Relaxed point defects in HgIn2SSe3 (R-3m)

Each is one defect in a periodic cell, named by the atoms that it adds and removes. Nearby atoms may have rearranged, and its site needn't be the most stable one. Unless it was free, the lattice is the bulk crystal's, which may come from another functional.

One S vacancy (Hg8In16S7Se24, charge +2), relaxed in r2SCAN+rVV10:
55
Lattice="-7.9664 -4.5994 6.5196 0 9.1988 6.5196 -7.9664 4.5994 -6.5196" pbc="T T T"
Hg -7.966 4.617 -4.905
Se -10.099 1.273 -1.551
Se -5.834 1.272 -1.553
Se -9.793 8.115 -1.557
Se -6.139 8.114 -1.555
Se -13.867 1.191 -1.542
Se -2.067 1.188 -1.542
Se -11.916 4.412 -1.545
Se -4.017 4.414 -1.546
Se -7.969 11.411 -1.534
In -10.199 3.306 0.245
In -5.733 3.307 0.244
In -7.967 7.182 0.225
S -7.966 9.369 1.441
S -12.09 2.217 1.452
S -3.842 2.218 1.451
Se -7.966 2.475 1.496
Se -9.806 5.662 1.491
Se -6.126 5.663 1.492
Hg -7.967 0.027 2.609
Hg -11.952 6.929 2.622
Hg -3.977 6.93 2.622
In -7.965 4.604 3.228
Hg -11.936 2.266 4.002
Hg -3.997 2.265 4
Hg -7.965 9.171 3.994
Se -9.827 3.536 4.901
Se -6.105 3.535 4.903
Se -7.966 6.739 4.915
S -7.967 0.034 5.127
S -11.919 6.875 5.135
S -4.015 6.874 5.134
In -9.922 -1.12 6.489
In -6.01 -1.119 6.491
In -7.968 2.303 6.495
In -9.957 5.747 6.505
In -5.976 5.748 6.507
In -13.899 5.76 6.487
In -2.036 5.758 6.487
In -11.944 9.153 6.498
In -3.989 9.153 6.499
S -7.966 4.609 7.813
Se -7.966 -2.045 8.105
Se -9.827 1.089 8.101
Se -6.105 1.09 8.102
Se -11.94 4.745 8.099
Se -3.993 4.744 8.101
Se -13.744 7.916 8.109
Se -2.187 7.916 8.108
Se -10.074 7.964 8.105
Se -5.86 7.965 8.106
In -7.965 0.116 9.833
In -11.844 6.841 9.833
In -4.088 6.842 9.832
Hg -7.966 4.56 10.282

One Se vacancy (Hg8In16S8Se23, charge +2), relaxed in r2SCAN+rVV10:
55
Lattice="-7.9664 -4.5994 6.5196 0 9.1988 6.5196 -7.9664 4.5994 -6.5196" pbc="T T T"
Hg -8.015 4.641 -3.849
In -11.95 2.298 -3.255
In -4.015 2.319 -3.276
Se -13.828 1.243 -1.572
Se -10.093 1.227 -1.58
Se -5.862 1.203 -1.604
Se -11.965 4.449 -1.561
Se -9.807 8.156 -1.643
Se -7.982 11.314 -1.632
Se -3.917 4.444 -1.519
Se -5.95 8.032 -1.488
S -7.96 4.602 -1.331
In -4.019 -0.006 0.031
In -9.949 3.449 -0.004
In -5.983 3.403 -0.039
In -7.995 6.893 0.01
In -9.926 10.328 0.035
In -5.99 10.383 0.016
S -11.965 2.324 1.316
S -3.929 2.335 1.284
S -7.958 9.198 1.336
Se -7.961 2.455 1.585
Se -9.888 5.679 1.586
Se -6.116 5.663 1.568
Hg -7.998 0.049 2.664
Hg -11.963 6.96 2.676
Hg -4.558 7.251 2.882
In -8.004 4.619 3.245
In -15.679 4.456 3.429
Hg -11.837 2.192 3.789
Hg -3.874 2.168 3.795
Hg -8.027 9.198 3.86
Se -5.944 3.623 4.8
Se -2.114 10.227 4.805
Se -7.958 6.771 4.92
Se -9.797 3.469 4.991
S -8.025 0.027 5.229
S -11.957 6.883 5.193
S -4.003 6.897 5.236
In -9.893 -1.457 6.286
In -7.683 2.403 6.292
In -6 -1.134 6.528
In -9.924 5.776 6.486
In -5.993 5.788 6.549
In -11.953 9.195 6.521
S -7.959 4.556 7.805
Se -8.036 -2.084 8.111
Se -6.199 1.111 8.115
Se -3.991 4.749 8.091
Se -11.95 4.775 8.071
Se -13.85 8.026 8.11
Se -10.087 7.968 8.111
Se -2.121 7.973 8.103
Se -5.881 7.994 8.153
Hg -7.81 4.518 10.315

One In vacancy (Hg8In15S8Se24, charge -3), relaxed in r2SCAN+rVV10:
55
Lattice="-7.9664 -4.5994 6.5196 0 9.1988 6.5196 -7.9664 4.5994 -6.5196" pbc="T T T"
Hg -7.858 4.354 -3.822
Se -5.81 1.251 -1.629
Se -2.15 1.251 -1.629
Se -11.946 4.348 -1.551
Se -9.848 8.116 -1.593
Se -6.109 8.159 -1.557
Se -13.755 1.069 -1.483
Se -10.141 1.066 -1.48
Se -3.979 4.543 -1.54
S -7.997 4.558 -1.304
In -5.989 3.43 -0.004
In -7.962 6.898 -0.002
In -9.937 10.364 -0.002
In -13.949 3.268 0.058
In -9.941 3.268 0.056
S -3.98 2.299 1.349
S -7.929 9.239 1.298
S -11.945 2.278 1.36
Se -9.82 5.637 1.549
Se -6.076 5.678 1.589
Se -7.901 2.366 1.651
Se -0.054 2.364 1.652
Hg -3.982 7.078 2.621
Hg -8.066 -0.24 2.698
Hg -11.946 6.792 2.715
In -11.948 -2.118 3.18
In -7.965 4.6 3.257
In -11.947 11.314 3.339
Hg -11.948 2.408 3.798
Hg -8.07 9.438 3.816
Hg -3.98 2.119 3.896
Se -6.08 3.516 4.927
Se -7.904 6.832 4.865
Se -0.058 6.832 4.865
Se -9.817 3.559 4.964
S -7.932 -0.043 5.216
S -11.947 6.919 5.154
S -3.981 6.896 5.168
In -9.936 -1.171 6.518
In -7.965 2.296 6.518
In -5.991 5.765 6.517
In -13.95 5.929 6.456
In -9.942 5.928 6.457
In -3.98 9.198 6.517
S -7.996 4.637 7.818
Se -13.751 8.13 7.994
Se -10.14 8.127 7.999
Se -6.105 1.035 8.071
Se -9.853 1.08 8.108
Se -3.98 4.655 8.056
Se -11.946 4.85 8.065
Se -5.806 7.944 8.142
Se -2.154 7.943 8.145
In -7.963 0.001 9.776
Hg -7.86 4.837 10.336

One In vacancy (Hg8In15S8Se24, charge -2, atomic moments summing to 0.6 μB), relaxed in r2SCAN+rVV10:
55
Lattice="-7.9664 -4.5994 6.5196 0 9.1988 6.5196 -7.9664 4.5994 -6.5196" pbc="T T T"
Hg -7.862 4.406 -3.831
Se -5.826 1.267 -1.639
Se -2.136 1.269 -1.641
Se -11.947 4.325 -1.555
Se -3.979 4.542 -1.556
Se -9.847 8.108 -1.594
Se -6.117 8.149 -1.561
Se -13.761 1.049 -1.439
Se -10.135 1.049 -1.436
S -7.993 4.544 -1.312
In -5.974 3.448 0
In -7.963 6.897 -0.001
In -9.95 10.348 -0.004
In -13.942 3.291 0.085
In -9.948 3.295 0.08
S -3.979 2.291 1.348
S -7.932 9.252 1.307
S -11.943 2.283 1.367
Se -7.893 2.384 1.635
Se -0.065 2.378 1.637
Se -9.814 5.647 1.556
Se -6.076 5.687 1.589
Hg -3.982 7.082 2.622
Hg -8.061 -0.181 2.689
Hg -11.948 6.793 2.709
In -11.951 -2.116 3.181
In -7.962 4.601 3.258
In -11.949 11.312 3.335
Hg -11.95 2.405 3.806
Hg -8.068 9.384 3.825
Hg -3.978 2.114 3.896
Se -6.079 3.506 4.925
Se -7.893 6.816 4.881
Se -0.067 6.814 4.88
Se -9.811 3.548 4.958
S -11.946 6.916 5.148
S -7.934 -0.056 5.207
S -3.981 6.907 5.171
In -13.942 5.906 6.432
In -9.949 5.901 6.432
In -9.95 -1.152 6.523
In -7.963 2.296 6.518
In -5.975 5.746 6.512
In -3.981 9.199 6.517
S -7.993 4.65 7.825
Se -13.757 8.148 7.952
Se -10.132 8.146 7.953
Se -6.112 1.045 8.076
Se -9.852 1.089 8.108
Se -3.98 4.656 8.072
Se -11.946 4.871 8.07
Se -5.823 7.926 8.153
Se -2.14 7.927 8.154
In -7.967 -0.001 9.775
Hg -7.866 4.78 10.345

One interstitial S atom (Hg8In16S9Se24, charge -2), loosely relaxed in r2SCAN+rVV10:
57
Lattice="-7.9664 -4.5994 6.5196 0 9.1988 6.5196 -7.9664 4.5994 -6.5196" pbc="T T T"
Hg -7.993 4.621 -3.882
In -4.055 2.318 -3.264
Se -5.912 1.337 -1.563
Se -4.008 4.539 -1.591
Se -13.749 1.247 -1.533
Se -2.224 1.224 -1.52
Se -9.998 1.307 -1.52
S -8.001 4.783 -1.382
In -10.015 3.662 -0.062
In -7.956 7.078 -0.089
In -4.073 0.055 0.027
In -6.037 3.645 -0.022
In -11.94 0.139 0.073
In -2.016 3.468 0.075
S -4.046 2.413 1.316
S -11.961 2.475 1.343
S -7.955 9.354 1.265
S -8.057 2.905 1.508
Se -9.838 5.886 1.5
Se -6.108 5.885 1.533
Se -11.835 9.254 1.549
Se -7.165 0.873 1.758
Hg -12.029 6.765 2.735
Hg -3.948 6.97 2.682
Hg -7.991 -1.497 3.148
In -7.989 4.87 3.227
In -11.822 11.397 3.255
Hg -3.956 2.362 3.842
Hg -7.958 9.28 3.772
Hg -11.995 2.339 3.867
Se -6.142 3.557 4.805
Se -9.894 3.686 4.833
Se -4.038 -0.086 4.857
Se -14.066 3.707 4.863
Se -1.869 3.675 4.854
Se -7.945 6.896 4.98
S -11.939 7.031 5.188
S -3.999 6.95 5.155
S -8.052 0.007 5.285
In -8.084 2.369 6.371
In -6.028 -1.083 6.533
In -5.886 5.63 6.477
In -9.994 5.838 6.532
In -13.948 5.914 6.463
In -1.987 5.873 6.462
S -7.985 4.589 7.747
Se -6.136 1.212 8
Se -9.882 1.177 8.062
Se -12.009 4.776 8.07
Se -5.697 7.768 8.081
Se -10.192 8.014 8.118
Se -2.111 8.047 8.094
Se -13.851 8.07 8.106
Se -7.966 -2.103 8.173
In -7.969 0.181 9.714
Hg -7.994 4.849 10.294
Se -7.974 2.356 11.38

One interstitial S atom (Hg8In16S9Se24, charge -1, atomic moments summing to 0.7 μB), relaxed in r2SCAN+rVV10:
57
Lattice="-7.9664 -4.5994 6.5196 0 9.1988 6.5196 -7.9664 4.5994 -6.5196" pbc="T T T"
Hg -7.974 4.645 -3.884
In -4.048 2.328 -3.273
Se -13.819 1.296 -1.592
Se -5.896 1.348 -1.557
Se -2.152 1.268 -1.571
Se -3.994 4.538 -1.595
Se -7.965 11.481 -1.622
Se -10.027 1.293 -1.531
S -8.012 4.774 -1.385
In -10.019 3.636 -0.063
In -7.986 7.062 -0.064
In -11.989 0.13 0.026
In -4.02 0.06 -0.01
In -6.031 3.673 -0.041
In -2.019 3.489 0.079
S -11.978 2.446 1.325
S -4.047 2.406 1.298
S -7.961 9.338 1.29
S -8.056 2.902 1.488
Se -9.854 5.853 1.524
Se -6.118 5.875 1.548
Se -7.167 0.874 1.714
Hg -12.024 6.853 2.712
Hg -3.955 6.973 2.665
Hg -8.002 -1.364 3.15
In -7.991 4.848 3.241
In -11.828 11.434 3.247
Hg -3.956 2.327 3.825
Hg -7.938 9.247 3.8
Hg -11.986 2.333 3.855
Se -6.144 3.555 4.828
Se -4.047 -0.093 4.866
Se -14.069 3.663 4.881
Se -9.883 3.68 4.862
Se -1.884 3.656 4.862
Se -7.947 6.882 4.989
S -3.977 6.956 5.144
S -11.96 7.021 5.184
S -8.047 0.038 5.302
In -8.068 2.404 6.432
In -6.033 -1.064 6.544
In -5.88 5.658 6.459
In -13.935 5.862 6.486
In -10.002 5.853 6.533
In -1.989 5.855 6.476
S -7.981 4.653 7.79
Se -6.135 1.211 8.033
Se -9.87 1.177 8.081
Se -3.88 4.688 8.066
Se -11.994 4.78 8.078
Se -5.69 7.792 8.054
Se -10.199 8.023 8.109
Se -13.85 8.062 8.093
Se -2.099 8.055 8.08
Se -7.973 -2.102 8.158
In -7.966 0.135 9.728
Hg -7.986 4.692 10.317

One interstitial Se atom (Hg8In16S8Se25, charge -2), loosely relaxed in r2SCAN+rVV10:
57
Lattice="-7.9664 -4.5994 6.5196 0 9.1988 6.5196 -7.9664 4.5994 -6.5196" pbc="T T T"
Hg -7.837 3.085 -3.436
Se -6.093 8.139 -1.67
Se -9.983 1.235 -1.629
Se -5.795 1.253 -1.629
Se -11.888 4.451 -1.614
Se -3.995 4.494 -1.612
Se -7.879 11.429 -1.561
Se -2.027 1.348 -1.535
S -7.988 4.647 -1.341
In -13.871 3.415 -0.103
In -8.054 6.987 -0.108
In -3.967 0.133 -0.005
In -9.851 3.443 0.047
In -6.066 3.507 -0.025
In -2.095 3.619 0.127
Se -15.184 1.435 0.929
S -11.806 2.309 1.272
S -4.169 2.423 1.342
S -7.924 9.228 1.262
Se -9.831 5.725 1.546
Se -6.145 5.768 1.502
Se -7.932 2.383 1.643
Se -0.879 2.403 2.235
Hg -11.978 6.822 2.646
Hg -4.072 6.707 2.749
Hg -7.935 -0.155 2.779
In -7.952 4.637 3.192
In -11.832 11.515 3.153
Hg -11.92 2.306 3.788
Hg -7.883 9.141 3.791
Hg -4.051 2.252 3.866
Se -13.647 10.331 4.71
Se -9.797 3.536 4.872
Se -6.067 3.614 4.905
Se -7.912 6.775 4.912
Se -2.008 3.686 4.975
S -11.857 6.849 5.139
S -3.965 7.011 5.2
S -7.983 0 5.28
In -11.839 9.188 6.419
In -7.889 2.358 6.455
In -13.778 5.661 6.524
In -9.906 5.711 6.508
In -5.898 5.82 6.541
In -1.972 5.877 6.53
S -7.886 4.641 7.822
Se -6.107 1.008 8.048
Se -13.614 7.862 8.032
Se -9.981 7.972 8.047
Se -2.076 8.094 8.049
Se -9.802 1.297 8.088
Se -11.815 4.622 8.12
Se -3.917 4.711 8.073
Se -5.804 8.047 8.094
In -11.801 6.854 9.735
In -7.997 0.147 9.786
Hg -7.981 4.642 10.351

One interstitial Hg atom (Hg9In16S8Se24, charge +2), relaxed in r2SCAN+rVV10:
57
Lattice="-7.9664 -4.5994 6.5196 0 9.1988 6.5196 -7.9664 4.5994 -6.5196" pbc="T T T"
Hg -8.041 4.76 -3.55
Se -13.877 1.193 -1.59
Se -10.088 1.235 -1.598
Se -5.834 1.24 -1.611
Se -2.054 1.199 -1.567
Se -11.918 4.437 -1.607
Se -3.99 4.441 -1.601
Se -9.807 8.096 -1.61
Se -6.103 8.107 -1.589
Se -7.959 11.352 -1.58
S -7.959 4.567 -1.179
In -9.979 10.283 -0.014
In -9.995 3.418 0.073
In -5.915 3.416 0.064
In -7.96 6.925 0.056
S -11.984 2.285 1.335
S -3.931 2.284 1.332
S -7.959 9.238 1.327
Se -7.953 2.427 1.59
Se -9.842 5.677 1.602
Se -6.078 5.67 1.6
Hg -11.94 6.924 2.649
Hg -3.992 6.922 2.642
Hg -7.969 0.028 2.651
In -11.924 11.498 3.247
In -15.911 4.595 3.251
In -7.961 4.598 3.254
Hg -11.941 2.275 3.865
Hg -3.989 2.271 3.865
Hg -7.967 9.166 3.853
Se -9.84 3.518 4.905
Se -6.075 3.525 4.909
Se -7.954 6.768 4.919
S -7.959 -0.043 5.18
S -11.984 6.908 5.176
S -3.932 6.912 5.173
In -9.993 5.773 6.438
In -5.913 5.779 6.444
In -9.981 -1.083 6.521
In -5.933 -1.109 6.496
In -7.956 2.269 6.452
In -13.898 5.702 6.535
Hg -15.88 9.192 6.513
In -11.931 9.196 6.516
In -4.022 9.197 6.514
S -7.954 4.628 7.688
Se -7.959 -2.157 8.086
Se -9.807 1.102 8.117
Se -6.1 1.087 8.098
Se -11.916 4.755 8.117
Se -3.987 4.754 8.109
Se -13.873 7.998 8.101
Se -10.086 7.957 8.108
Se -5.834 7.955 8.12
Se -2.045 8.001 8.072
In -11.924 6.895 9.78
Hg -8.063 4.444 10.058

One interstitial Hg atom (Hg9In16S8Se24, charge +1, atomic moments summing to 0.7 μB), relaxed in r2SCAN+rVV10:
57
Lattice="-7.9664 -4.5994 6.5196 0 9.1988 6.5196 -7.9664 4.5994 -6.5196" pbc="T T T"
Hg -8.046 4.745 -3.535
Se -13.85 1.202 -1.645
Se -10.079 1.228 -1.576
Se -5.84 1.23 -1.587
Se -2.085 1.215 -1.621
Se -11.917 4.448 -1.582
Se -3.986 4.452 -1.577
Se -9.814 8.101 -1.591
Se -6.093 8.113 -1.572
Se -7.958 11.347 -1.611
S -7.954 4.57 -1.15
In -9.964 10.302 -0.004
In -5.943 10.323 0.024
In -9.993 3.414 0.078
In -5.912 3.41 0.07
In -7.956 6.929 0.061
S -11.987 2.282 1.34
S -3.923 2.282 1.34
S -7.955 9.235 1.343
Se -7.952 2.427 1.604
Se -9.844 5.677 1.609
Se -6.074 5.669 1.607
Hg -7.968 0.01 2.63
Hg -11.947 6.923 2.638
Hg -3.986 6.924 2.633
In -15.913 4.597 3.253
In -7.963 4.599 3.254
In -11.937 11.491 3.254
Hg -11.946 2.273 3.871
Hg -3.983 2.269 3.875
Hg -7.966 9.184 3.876
Se -9.842 3.516 4.9
Se -6.073 3.525 4.901
Se -7.952 6.769 4.906
S -7.958 -0.038 5.164
S -11.987 6.911 5.168
S -3.924 6.914 5.166
In -7.953 2.265 6.447
In -9.992 5.779 6.432
In -5.91 5.784 6.438
In -9.966 -1.102 6.514
In -5.944 -1.13 6.483
Hg -15.896 9.196 6.514
In -11.953 9.196 6.513
In -3.992 9.196 6.515
S -7.951 4.625 7.66
Se -7.957 -2.152 8.119
Se -9.815 1.098 8.097
Se -6.091 1.078 8.08
Se -11.917 4.747 8.093
Se -3.984 4.741 8.083
Se -10.082 7.964 8.088
Se -5.841 7.965 8.094
Se -2.08 7.983 8.132
Se -13.848 7.992 8.152
In -11.939 6.901 9.774
Hg -8.071 4.458 10.044

One interstitial In atom (Hg8In17S8Se24, charge +3), relaxed in r2SCAN+rVV10:
57
Lattice="-7.9664 -4.5994 6.5196 0 9.1988 6.5196 -7.9664 4.5994 -6.5196" pbc="T T T"
Hg -8.037 4.765 -3.438
Se -13.945 1.142 -1.564
Se -10.093 1.248 -1.604
Se -5.827 1.253 -1.622
Se -11.916 4.427 -1.615
Se -3.987 4.435 -1.609
Se -9.792 8.104 -1.62
Se -6.115 8.114 -1.597
Se -1.986 1.147 -1.537
Se -7.962 11.446 -1.549
S -7.959 4.566 -1.095
In -10.011 3.415 0.103
In -5.899 3.417 0.088
In -7.96 6.944 0.086
S -12.006 2.271 1.326
S -3.914 2.271 1.326
S -7.96 9.269 1.32
Se -7.951 2.42 1.6
Se -9.851 5.685 1.617
Se -6.066 5.679 1.612
Hg -3.986 6.927 2.648
Hg -7.967 0.031 2.656
Hg -11.946 6.923 2.65
In -11.92 11.496 3.248
In -15.908 4.596 3.251
In -7.957 4.599 3.255
Hg -11.947 2.276 3.861
Hg -3.982 2.27 3.864
Hg -7.964 9.164 3.852
Se -9.85 3.51 4.89
Se -6.065 3.515 4.895
Se -7.95 6.777 4.91
S -7.963 -0.077 5.187
S -12.006 6.922 5.184
S -3.915 6.926 5.184
In -7.957 2.248 6.419
In -10.008 5.777 6.407
In -5.898 5.775 6.422
In -9.99 -1.079 6.526
In -5.927 -1.106 6.493
In -13.895 5.698 6.534
In -2.018 5.681 6.502
In -15.894 9.191 6.513
In -11.914 9.196 6.515
In -4.043 9.197 6.515
S -7.956 4.625 7.604
Se -1.977 8.052 8.043
Se -7.96 -2.253 8.05
Se -9.793 1.095 8.125
Se -6.113 1.077 8.105
Se -11.915 4.766 8.122
Se -3.983 4.762 8.116
Se -10.093 7.946 8.116
Se -5.827 7.939 8.131
Se -13.94 8.049 8.072
In -11.919 6.895 9.783
Hg -8.066 4.448 9.948

One interstitial In atom (Hg8In17S8Se24, charge +1), loosely relaxed in r2SCAN+rVV10:
57
Lattice="-7.9664 -4.5994 6.5196 0 9.1988 6.5196 -7.9664 4.5994 -6.5196" pbc="T T T"
Hg -7.943 4.587 -3.854
Se -9.801 8.135 -1.667
Se -2.102 1.149 -1.624
Se -10.076 1.189 -1.606
Se -3.945 4.234 -1.611
Se -11.922 4.452 -1.637
Se -6.083 8.153 -1.637
S -7.92 4.535 -1.36
In -13.883 3.361 -0.084
In -7.959 6.86 -0.095
In -9.82 10.367 -0.072
In -5.941 3.329 -0.016
In -1.949 3.342 -0.009
In -9.941 3.434 -0.05
In -6.002 10.338 0.022
S -3.942 2.236 1.333
S -11.917 2.297 1.33
S -7.938 9.158 1.307
Se -9.843 5.731 1.531
Se -5.981 5.687 1.453
Se -7.946 2.42 1.563
Hg -7.908 0.006 2.67
Hg -3.94 6.838 2.76
Hg -12.248 7.409 2.888
In -11.877 4.333 3.027
In -7.842 4.682 3.089
Hg -3.965 2.285 3.846
Hg -7.972 9.266 3.814
Se -6.075 3.552 4.838
Se -15.869 6.764 4.842
Se -7.949 6.767 4.848
Se -9.773 3.554 4.893
Se -13.76 10.344 4.891
Se -5.802 10.329 4.891
S -7.924 -0.066 5.172
S -11.924 6.844 5.246
S -3.929 6.867 5.21
Hg -11.906 2.099 5.318
In -7.884 2.27 6.419
In -6.002 5.78 6.448
In -3.946 9.161 6.537
In -9.824 5.737 6.557
In -11.906 9.165 6.555
S -7.889 4.555 7.827
Se -9.864 1.097 7.967
Se -11.901 4.622 8.002
Se -3.945 4.806 7.961
Se -7.905 -2.176 8.082
Se -6.05 1.103 8.057
Se -13.8 7.936 8.105
Se -10.027 7.927 8.112
Se -2.05 7.945 8.076
Se -5.844 7.959 8.077
In -8.053 0.061 9.641
In -11.926 6.702 9.661
In -3.952 6.898 9.738
Hg -7.948 4.661 10.329

One interstitial In atom (Hg8In17S8Se24, charge +2, atomic moments summing to 0.7 μB), relaxed in r2SCAN+rVV10:
57
Lattice="-7.9664 -4.5994 6.5196 0 9.1988 6.5196 -7.9664 4.5994 -6.5196" pbc="T T T"
Hg -7.94 4.666 -3.884
Se -5.797 1.177 -1.654
Se -2.109 1.174 -1.652
Se -3.95 4.429 -1.669
Se -9.803 8.127 -1.653
Se -7.929 11.349 -1.685
Se -11.914 4.443 -1.627
S -7.943 4.57 -1.364
In -13.893 3.368 -0.092
In -9.934 3.353 -0.1
In -5.908 3.398 -0.091
In -8.03 6.847 -0.059
In -9.855 10.377 -0.051
In -3.954 -0.004 0.019
In -6.015 10.343 -0.028
S -11.913 2.276 1.313
S -3.951 2.292 1.304
S -7.942 9.135 1.274
Se -7.925 2.455 1.522
Se -6.019 5.712 1.479
Se -13.932 5.626 1.601
Se -9.898 5.618 1.6
Hg -7.94 0.06 2.643
Hg -11.88 7.26 2.728
Hg -3.96 6.955 2.804
In -11.929 4.059 3.096
In -7.856 4.616 3.161
Hg -3.95 2.236 3.81
Hg -7.917 9.216 3.798
Se -13.977 3.52 4.846
Se -9.865 3.522 4.839
Se -7.942 6.747 4.834
Se -6.065 3.52 4.873
Se -10.073 10.346 4.868
Se -13.765 10.357 4.87
S -7.923 -0.027 5.16
S -11.92 6.816 5.173
S -3.953 6.877 5.228
Hg -11.92 2.171 6.039
In -9.959 -1.204 6.432
In -7.852 2.252 6.458
In -9.859 5.745 6.488
In -6.018 5.777 6.471
In -11.923 9.111 6.472
S -7.929 4.54 7.794
Se -7.941 -2.138 8.043
Se -9.851 1.116 7.996
Se -11.919 4.674 7.996
Se -3.952 4.821 7.979
Se -13.804 7.941 8.071
Se -10.035 7.941 8.069
Se -5.856 7.975 8.075
Se -2.051 7.976 8.074
In -8.011 0.029 9.674
In -11.919 6.804 9.677
In -3.952 6.916 9.726
Hg -7.949 4.624 10.32

S in place of one Hg atom (Hg7In16S9Se24, charge +2), loosely relaxed in r2SCAN+rVV10:
56
Lattice="-7.9664 -4.5994 6.5196 0 9.1988 6.5196 -7.9664 4.5994 -6.5196" pbc="T T T"
Se -7.955 6.636 -4.92
S -7.951 4.576 -4.246
In -11.924 2.304 -3.21
In -3.989 2.298 -3.198
In -7.964 9.249 -3.15
Se -13.816 1.248 -1.582
Se -2.105 1.24 -1.571
Se -10.008 1.262 -1.619
Se -5.916 1.265 -1.619
Se -11.859 4.508 -1.632
Se -4.07 4.508 -1.63
Se -9.832 8.075 -1.608
Se -6.1 8.067 -1.608
Se -7.963 11.396 -1.557
S -7.964 4.636 -1.268
In -11.87 0.071 -0.079
In -4.063 0.063 -0.072
In -13.806 3.521 -0.107
In -2.125 3.52 -0.103
In -9.884 3.474 0.017
In -6.045 3.477 0.022
In -7.97 6.863 0.037
S -11.923 2.333 1.284
S -4.008 2.332 1.287
S -7.964 9.208 1.297
Se -7.967 2.419 1.663
Se -9.842 5.675 1.651
Se -6.094 5.678 1.652
Hg -7.963 -0.009 2.686
Hg -11.908 6.912 2.703
Hg -4.028 6.915 2.701
In -7.967 4.593 3.329
Hg -11.881 2.323 3.794
Hg -4.045 2.327 3.798
Hg -7.959 9.079 3.801
Se -9.843 3.512 4.997
Se -6.091 3.508 4.997
Se -7.967 6.755 5.005
S -11.985 6.92 5.229
S -3.955 6.915 5.224
S -7.967 -0.081 5.252
In -13.941 5.67 6.458
In -1.992 5.681 6.463
In -7.969 2.258 6.561
In -5.954 5.748 6.56
In -9.98 5.754 6.561
S -7.968 4.598 7.864
Se -13.928 8.086 8.027
Se -2.017 8.067 8.019
Se -9.818 0.972 8.144
Se -6.116 0.97 8.143
Se -11.994 4.773 8.138
Se -3.939 4.767 8.135
Se -10.155 7.998 8.134
Se -5.783 7.992 8.135
Hg -7.959 4.598 10.358

S in place of one Hg atom (Hg7In16S9Se24, charge +1, atomic moments summing to 0.7 μB), relaxed in r2SCAN+rVV10:
56
Lattice="-7.9664 -4.5994 6.5196 0 9.1988 6.5196 -7.9664 4.5994 -6.5196" pbc="T T T"
Se -7.936 6.804 -4.889
S -7.915 4.602 -4.544
In -11.966 2.321 -3.206
In -3.951 2.313 -3.182
In -7.961 9.241 -3.104
Se -13.819 1.222 -1.574
Se -2.101 1.211 -1.56
Se -10.008 1.275 -1.634
Se -5.91 1.271 -1.625
Se -11.916 4.503 -1.584
Se -4.014 4.501 -1.578
Se -9.855 8.113 -1.561
Se -6.074 8.1 -1.561
Se -7.965 11.416 -1.515
S -7.964 4.641 -1.297
In -13.873 3.465 -0.053
In -9.874 3.507 -0.004
In -6.057 3.505 0.002
In -2.055 3.459 -0.047
In -7.971 6.858 0.016
S -11.904 2.331 1.28
S -4.022 2.328 1.285
S -7.966 9.236 1.309
Se -13.761 -1.07 1.549
Se -7.968 2.422 1.651
Se -9.834 5.68 1.655
Se -6.104 5.681 1.653
Hg -7.973 -0.005 2.681
Hg -11.928 6.894 2.671
Hg -4.01 6.894 2.667
In -7.968 4.571 3.328
Hg -11.926 2.285 3.779
Hg -3.998 2.291 3.787
Hg -7.956 9.071 3.81
Se -9.851 3.483 4.986
Se -6.086 3.479 4.983
Se -7.972 6.739 4.998
S -7.969 -0.066 5.234
S -11.96 6.903 5.198
S -3.987 6.896 5.19
In -11.824 9.247 6.423
In -4.098 9.228 6.449
In -13.927 5.741 6.514
In -9.986 5.721 6.539
In -5.955 5.717 6.537
In -2.015 5.757 6.525
In -7.968 2.249 6.557
S -7.972 4.58 7.855
Se -3.971 4.758 8.147
Se -10.11 7.973 8.122
Se -5.846 7.965 8.124
Se -2.181 8.088 8.064
Se -9.803 0.971 8.162
Se -6.129 0.973 8.16
Se -11.976 4.771 8.152
Hg -7.958 4.593 10.346

S in place of one In atom (Hg8In15S9Se24, charge +1), relaxed in r2SCAN+rVV10:
56
Lattice="-7.9664 -4.5994 6.5196 0 9.1988 6.5196 -7.9664 4.5994 -6.5196" pbc="T T T"
Hg -7.971 4.634 -3.821
In -3.984 2.299 -3.259
Se -13.826 1.218 -1.606
Se -10.067 1.218 -1.569
Se -5.872 1.224 -1.568
Se -2.114 1.219 -1.599
Se -11.945 4.462 -1.561
Se -3.993 4.466 -1.561
Se -9.841 8.104 -1.561
Se -6.097 8.106 -1.562
Se -7.968 11.353 -1.59
S -7.968 4.596 -1.28
In -3.98 0 0
In -9.957 3.445 0.025
In -1.989 3.443 0
In -5.975 3.454 0.035
In -9.953 10.354 0.003
In -5.98 10.354 0.007
In -7.967 6.895 0.052
S -11.952 2.306 1.322
S -3.981 2.307 1.328
S -7.965 9.207 1.334
Se -7.973 2.518 1.701
Se -9.796 5.632 1.72
Se -6.15 5.636 1.713
Hg -7.964 0.024 2.669
Hg -11.993 6.948 2.683
Hg -3.966 6.944 2.675
S -7.99 4.591 3.257
In -0.006 4.597 3.261
Hg -11.99 2.256 3.838
Hg -3.966 2.26 3.848
Hg -7.965 9.175 3.858
Se -9.794 3.563 4.8
Se -6.149 3.556 4.81
Se -7.973 6.677 4.818
S -7.969 -0.01 5.19
S -11.952 6.891 5.199
S -3.981 6.891 5.194
In -5.982 -1.164 6.516
In -7.966 2.302 6.475
In -5.976 5.745 6.482
In -9.952 5.754 6.492
In -11.963 9.198 6.518
S -7.965 4.601 7.8
Se -7.97 -2.158 8.114
Se -9.843 1.093 8.083
Se -6.096 1.086 8.084
Se -11.941 4.735 8.08
Se -3.993 4.733 8.078
Se -13.824 7.976 8.122
Se -10.066 7.98 8.087
Se -5.874 7.976 8.085
Se -2.116 7.977 8.121
In -3.988 6.898 9.777
Hg -7.973 4.56 10.342
